Relaxed structures: R-3m Sb2Te3(0001) on I41/a CaZnF4(001)

5 cells of Sb2Te3(0001) on 3 of CaZnF4(001), with [10-10] along [110]; the film is strained by +3.8% and −0.1% in the plane and −2.2% along its normal. The learned potential PET-MAD placed the film on the substrate, for up to three pairs of terminations. DFT then relaxed up to 6 Å on each side of the interface, with the rest of the substrate held and the rest of the film rigid, and the same atoms of each slab alone.

The interface (21 Ca, 84 F, 30 Sb, 45 Te and 21 Zn atoms), relaxed in r2SCAN+rVV10:
201
Lattice="5.2394 5.2394 0 -10.4788 5.2394 0 0 0 61.44" pbc="T T F"
F 1.107 1.304 6.539
F -6.349 3.938 6.54
F -1.109 3.939 6.54
F -4.132 6.543 6.539
F 1.107 6.543 6.539
F -6.349 9.178 6.54
Zn -0.002 0.001 7.346
Zn -5.241 5.24 7.346
Zn -0.002 5.24 7.346
Ca -2.621 2.621 7.547
Ca 2.618 2.621 7.547
Ca -2.621 7.861 7.547
F -1.355 0.942 8.389
F -3.89 4.298 8.391
F 1.35 4.298 8.391
F -6.594 6.181 8.389
F -1.355 6.181 8.389
F -3.89 9.537 8.391
F 1.386 1.712 9.299
F -6.629 3.537 9.298
F -1.389 3.537 9.298
F -3.854 6.951 9.299
F 1.386 6.951 9.299
F -6.629 8.777 9.298
Ca -7.861 5.242 10.202
Ca -2.622 5.242 10.202
Ca 2.618 5.242 10.202
Zn -5.242 2.623 10.258
Zn -0.003 2.623 10.258
Zn -5.242 7.862 10.258
F -0.949 1.244 11.209
F -4.289 3.996 11.209
F 0.95 3.996 11.209
F -6.188 6.483 11.209
F -0.949 6.483 11.209
F -4.289 9.235 11.209
F -6.904 3.968 11.975
F -1.665 3.968 11.975
F 3.575 3.968 11.975
F -8.814 6.511 11.975
F -3.575 6.511 11.975
F 1.665 6.511 11.975
Ca 0 0 12.973
Zn -2.62 2.62 12.973
Zn 2.62 2.62 12.973
Ca -5.239 5.239 12.973
Ca 0 5.239 12.973
Zn -2.62 7.859 12.973
F -1.271 1.665 13.971
F -3.968 3.575 13.971
F 1.271 3.575 13.971
F -6.511 6.904 13.971
F -1.271 6.904 13.971
F -3.968 8.814 13.971
F -6.511 4.285 14.705
F -1.271 4.285 14.705
F 3.968 4.285 14.705
F -9.208 6.194 14.705
F -3.968 6.194 14.705
F 1.271 6.194 14.705
Ca -5.239 2.62 15.703
Ca 0 2.62 15.703
Zn -7.859 5.239 15.703
Zn -2.62 5.239 15.703
Zn 2.62 5.239 15.703
Ca -5.239 7.859 15.703
F -1.665 1.348 16.702
F -3.575 3.891 16.702
F 1.665 3.891 16.702
F -6.904 6.588 16.702
F -1.665 6.588 16.702
F -3.575 9.13 16.702
F 0.955 1.348 17.435
F -6.194 3.891 17.435
F -0.955 3.891 17.435
F -4.285 6.588 17.435
F 0.955 6.588 17.435
F -6.194 9.13 17.435
Zn 0 0 18.434
Ca -2.62 2.62 18.434
Ca 2.62 2.62 18.434
Zn -5.239 5.239 18.434
Zn 0 5.239 18.434
Ca -2.62 7.859 18.434
F -1.348 0.955 19.432
F -3.891 4.285 19.432
F 1.348 4.285 19.432
F -6.588 6.194 19.432
F -1.348 6.194 19.432
F -3.891 9.524 19.432
F 1.383 1.666 20.2
F -6.61 3.578 20.19
F -1.382 3.571 20.207
F -3.861 6.905 20.204
F 1.37 6.899 20.175
F -6.607 8.818 20.174
Zn -5.232 2.621 21.129
Zn 0.003 2.618 21.137
Zn -5.245 7.865 21.134
Ca -7.853 5.239 21.198
Ca -2.62 5.24 21.205
Ca 2.623 5.239 21.182
F -0.908 1.231 22.102
F -4.315 3.994 22.111
F 0.92 3.999 22.105
F -6.146 6.477 22.109
F -0.924 6.487 22.099
F -4.303 9.23 22.104
F 3.594 3.95 22.949
F -6.917 3.989 23.002
F -8.81 6.499 23.032
F -3.541 6.473 23.05
F 1.673 6.521 22.95
F -1.667 3.99 23.053
Ca 0.023 5.274 23.838
Ca -5.244 10.451 23.843
Ca -5.242 5.227 23.862
Zn -2.639 2.61 24.021
Zn -7.839 7.869 24.008
Zn -2.599 7.86 24.032
F -1.361 1.463 24.813
F -3.957 3.685 24.842
F 1.418 3.828 24.811
F -6.556 6.752 24.833
F -1.213 6.85 24.826
F -3.948 8.915 24.832
Te -7.079 4.511 27.331
Te -2.935 5.59 27.342
Te 1.278 6.589 27.329
Te -6.099 8.783 27.348
Te 0.25 2.421 27.382
Sb -2.194 3.151 29.03
Sb 1.997 4.205 28.971
Sb -9.567 5.265 29.032
Sb -5.34 6.273 29.004
Sb -1.164 7.35 28.95
Te -1.446 0.76 30.943
Te -4.608 3.904 30.929
Te -0.435 4.936 30.964
Te -7.738 7.029 30.971
Te -3.549 8.072 30.958
Sb 0.334 2.545 32.901
Sb -7.001 4.641 32.901
Sb -2.809 5.689 32.901
Sb 1.382 6.736 32.901
Sb -5.953 8.832 32.901
Te -2.101 3.252 34.568
Te 2.09 4.3 34.568
Te -9.436 5.348 34.568
Te -5.245 6.396 34.568
Te -1.053 7.444 34.568
Te -1.449 0.755 37.513
Te -4.593 3.899 37.513
Te -0.401 4.947 37.513
Te -7.736 7.043 37.513
Te -3.545 8.091 37.513
Sb 0.308 2.513 39.178
Sb -7.027 4.609 39.178
Sb -2.835 5.656 39.178
Sb 1.356 6.704 39.178
Sb -5.979 8.8 39.178
Te -2.124 3.227 41.112
Te 2.067 4.274 41.112
Te -9.46 5.322 41.112
Te -5.268 6.37 41.112
Te -1.077 7.418 41.112
Sb -1.412 0.798 43.048
Sb -4.556 3.942 43.048
Sb -0.364 4.99 43.048
Sb -7.699 7.086 43.048
Sb -3.508 8.134 43.048
Te 0.344 2.554 44.715
Te -6.991 4.65 44.715
Te -2.8 5.697 44.715
Te 1.392 6.745 44.715
Te -5.943 8.841 44.715
Te -2.148 3.201 47.661
Te 2.044 4.248 47.661
Te -9.483 5.296 47.661
Te -5.291 6.344 47.661
Te -1.1 7.392 47.661
Sb -1.438 0.766 49.325
Sb -4.582 3.91 49.325
Sb -0.39 4.958 49.325
Sb -7.726 7.054 49.325
Sb -3.534 8.101 49.325
Te 0.345 2.552 51.257
Te -6.99 4.648 51.257
Te -2.799 5.696 51.257
Te 1.393 6.744 51.257
Te -5.942 8.839 51.257
Sb -2.072 3.28 53.203
Sb 2.12 4.328 53.203
Sb -9.407 5.376 53.203
Sb -5.216 6.424 53.203
Sb -1.024 7.472 53.203
Te -1.352 0.854 54.861
Te -4.495 3.998 54.861
Te -0.304 5.045 54.861
Te -7.639 7.141 54.861
Te -3.448 8.189 54.861

The strained slab of R-3m Sb2Te3(0001) alone (30 Sb and 45 Te atoms), relaxed in r2SCAN+rVV10:
75
Lattice="5.2394 5.2394 0 -10.4788 5.2394 0 0 0 40.96" pbc="T T F"
Te 0.243 2.452 6.735
Te -7.096 4.545 6.731
Te -2.906 5.593 6.732
Te 1.29 6.645 6.735
Te -6.048 8.738 6.731
Sb -2.18 3.176 8.391
Sb 2.011 4.224 8.392
Sb -9.517 5.269 8.39
Sb -5.326 6.317 8.387
Sb -1.135 7.364 8.389
Te -1.459 0.754 10.337
Te -4.602 3.897 10.335
Te -0.411 4.947 10.337
Te -7.746 7.042 10.336
Te -3.556 8.089 10.334
Sb 0.327 2.541 12.269
Sb -7.009 4.636 12.269
Sb -2.817 5.684 12.269
Sb 1.375 6.732 12.269
Sb -5.961 8.828 12.269
Te -2.109 3.248 13.936
Te 2.083 4.296 13.936
Te -9.444 5.344 13.936
Te -5.253 6.392 13.936
Te -1.061 7.44 13.936
Te -1.457 0.751 16.881
Te -4.601 3.895 16.881
Te -0.409 4.943 16.881
Te -7.744 7.039 16.881
Te -3.553 8.087 16.881
Sb 0.3 2.509 18.546
Sb -7.035 4.604 18.546
Sb -2.843 5.652 18.546
Sb 1.348 6.7 18.546
Sb -5.987 8.796 18.546
Te -2.132 3.222 20.48
Te 2.059 4.27 20.48
Te -9.467 5.318 20.48
Te -5.276 6.366 20.48
Te -1.084 7.414 20.48
Sb -1.42 0.794 22.416
Sb -4.564 3.938 22.416
Sb -0.372 4.986 22.416
Sb -7.707 7.082 22.416
Sb -3.516 8.13 22.416
Te 0.336 2.55 24.084
Te -6.999 4.646 24.084
Te -2.808 5.693 24.084
Te 1.384 6.741 24.084
Te -5.951 8.837 24.084
Te -2.155 3.196 27.029
Te 2.036 4.244 27.029
Te -9.491 5.292 27.029
Te -5.299 6.34 27.029
Te -1.108 7.388 27.029
Sb -1.446 0.762 28.694
Sb -4.59 3.906 28.694
Sb -0.398 4.954 28.694
Sb -7.733 7.05 28.694
Sb -3.542 8.097 28.694
Te 0.337 2.548 30.625
Te -6.998 4.644 30.625
Te -2.806 5.692 30.625
Te 1.385 6.739 30.625
Te -5.95 8.835 30.625
Sb -2.08 3.276 32.571
Sb 2.112 4.324 32.571
Sb -9.415 5.372 32.571
Sb -5.223 6.42 32.571
Sb -1.032 7.468 32.571
Te -1.36 0.85 34.229
Te -4.503 3.993 34.229
Te -0.312 5.041 34.229
Te -7.647 7.137 34.229
Te -3.455 8.185 34.229
